Relaxed structures from a DFT study of the aqueous cleavage of the Ge-Ge bond of Ge(OH)3-GeH3 (a cluster model of germanium) by water; 3 further explicit waters

They can include metastable forms and fragments. Learned potentials proposed many of the starting structures.

The reactants' complex (2 Ge, 14 H and 7 O atoms, singlet), relaxed in B3LYP-D4 in a continuum of water:
23
pbc="F F F"
O 1.333 -0.827 2.205
Ge 1.04 -0.389 0.48
O -0.39 -1.456 0.214
O 0.458 1.324 0.439
Ge 2.876 -0.651 -1.097
O -1.542 1.666 2.267
O -0.663 1.731 -2.036
O -2.428 -0.9 1.941
O -1.304 -0.923 -2.299
H 2.147 -0.429 2.552
H -0.741 -1.341 -0.709
H -0.266 1.49 1.102
H 3.253 -2.139 -1.136
H 4.054 0.204 -0.611
H 2.375 -0.172 -2.467
H -1.94 0.76 2.213
H -2.237 2.267 1.961
H -0.231 1.667 -1.148
H 0.035 2.043 -2.633
H -1.699 -1.172 1.326
H -2.32 -1.46 2.724
H -1.062 0.038 -2.308
H -0.748 -1.33 -2.981

The products' complex (2 Ge, 14 H and 7 O atoms, singlet), relaxed in B3LYP-D4 in a continuum of water:
23
pbc="F F F"
O 2.772 -1.531 -0.046
Ge 1.054 -1.226 0.266
O 0.826 0.083 1.473
O 0.466 -2.777 0.87
Ge 1.928 2.527 -1.367
O 0.275 -0.669 -1.217
O -1.478 1.58 1.305
O -2.328 -0.233 -0.514
O -2.245 -2.637 0.842
H 3.25 -0.718 -0.28
H 1.057 -0.194 2.375
H -0.53 -2.795 0.883
H 1.534 2.07 -2.781
H 0.665 2.714 -0.511
H 2.685 3.865 -1.458
H 2.842 1.473 -0.721
H -0.689 -0.489 -1.073
H -1.231 2.42 0.887
H -0.625 1.096 1.411
H -2.155 0.51 0.123
H -3.038 0.065 -1.103
H -2.658 -3.331 0.306
H -2.378 -1.803 0.33

An intermediate (2 Ge, 14 H and 7 O atoms, singlet), relaxed in B3LYP-D4 in a continuum of water:
23
pbc="F F F"
O 0.247 1.107 -1.335
Ge -0.855 0.646 0.227
O -1.088 -0.988 -0.606
O 0.708 0.742 1.258
Ge -2.332 2.58 -0.009
O 0.438 -2.936 0.47
O -1.823 -0.031 1.734
O 2.381 -0.326 -1.815
O 2.281 -1.136 0.59
H 0.5 2.043 -1.312
H -0.716 -0.946 -1.501
H 0.46 0.631 2.191
H -1.529 3.801 -0.498
H -3.415 2.259 -1.058
H -3.023 2.929 1.324
H -0.228 -2.286 0.113
H 0.092 -3.222 1.33
H 2.413 -0.899 -0.411
H -1.548 -0.933 1.958
H 2.16 -0.998 -2.478
H 1.547 0.24 -1.703
H 1.635 -1.93 0.598
H 1.696 -0.347 0.933

An intermediate (2 Ge, 14 H and 7 O atoms, singlet), relaxed in B3LYP-D4 in a continuum of water:
23
pbc="F F F"
O 1.557 -0.54 1.014
Ge 0.32 -1.682 0.481
O -0.912 -2.018 1.734
O 1.259 -3.131 0.08
Ge 1.206 0.502 -2.996
O -0.694 -1.047 -0.838
O 0.762 2.036 0.259
O -1.687 1.193 0.099
O -2.365 0.241 2.35
H 1.301 0.396 0.836
H -0.558 -2.522 2.486
H 0.698 -3.896 -0.131
H 2.69 0.124 -3.441
H 0.81 1.209 -4.37
H 1.646 1.879 -2.281
H -0.119 -0.673 -1.594
H -1.433 0.324 -0.358
H 1.108 2.078 -0.659
H 1.03 2.864 0.69
H -1.991 0.899 1.05
H -0.789 1.659 0.205
H -1.981 0.707 3.11
H -1.859 -0.605 2.274
